Relaxed crystal structures

Rb2SeS4 (C2/m), relaxed in r2SCAN+rVV10:
{"group": "C2/m", "cell": {"a": 10.788, "b": 8.012, "c": 4.849, "beta": 114.44}, "sites": [["Rb", "4i", 0.3184, 0, 0.6643], ["Se", "2a", 0, 0, 0], ["S", "8j", 0.0708, 0.2278, 0.7217]]}

Rb2Ni3S4 (Fmmm), relaxed in r2SCAN+rVV10:
{"group": "Fmmm", "cell": {"a": 5.829, "b": 9.893, "c": 13.469}, "sites": [["Rb", "8i", 0, 0, 0.3374], ["Ni", "4a", 0, 0, 0], ["Ni", "8e", 0.25, 0.25, 0], ["S", "16m", 0, 0.1677, 0.1066]]}

Rb2Ni3Se4 (Fmmm), relaxed in r2SCAN+rVV10:
{"group": "Fmmm", "cell": {"a": 6.083, "b": 10.401, "c": 13.656}, "sites": [["Rb", "8i", 0, 0, 0.345], ["Ni", "4a", 0, 0, 0], ["Ni", "8e", 0.25, 0.25, 0], ["Se", "16m", 0, 0.1672, 0.1121]]}

Sb2Se2S (Pnma), relaxed in r2SCAN+rVV10:
{"group": "Pnma", "cell": {"a": 11.869, "b": 3.944, "c": 11.522}, "sites": [["Sb", "4c", 0.5318, 0.25, 0.1733], ["Sb", "4c", 0.6451, 0.75, 0.4573], ["Se", "4c", 0.6311, 0.75, 0.0551], ["S", "4c", 0.7001, 0.25, 0.3083], ["Se", "4c", 0.4418, 0.75, 0.3728]]}

Rb2Ni3Se4 (Fddd), relaxed in r2SCAN+rVV10:
{"group": "Fddd", "origin": 2, "cell": {"a": 6.025, "b": 10.509, "c": 27.264}, "sites": [["Rb", "16g", 0.125, 0.125, 0.5477], ["Ni", "8a", 0.125, 0.125, 0.125], ["Ni", "16g", 0.125, 0.125, 0.8754], ["Se", "32h", 0.1272, 0.2913, 0.1811]]}
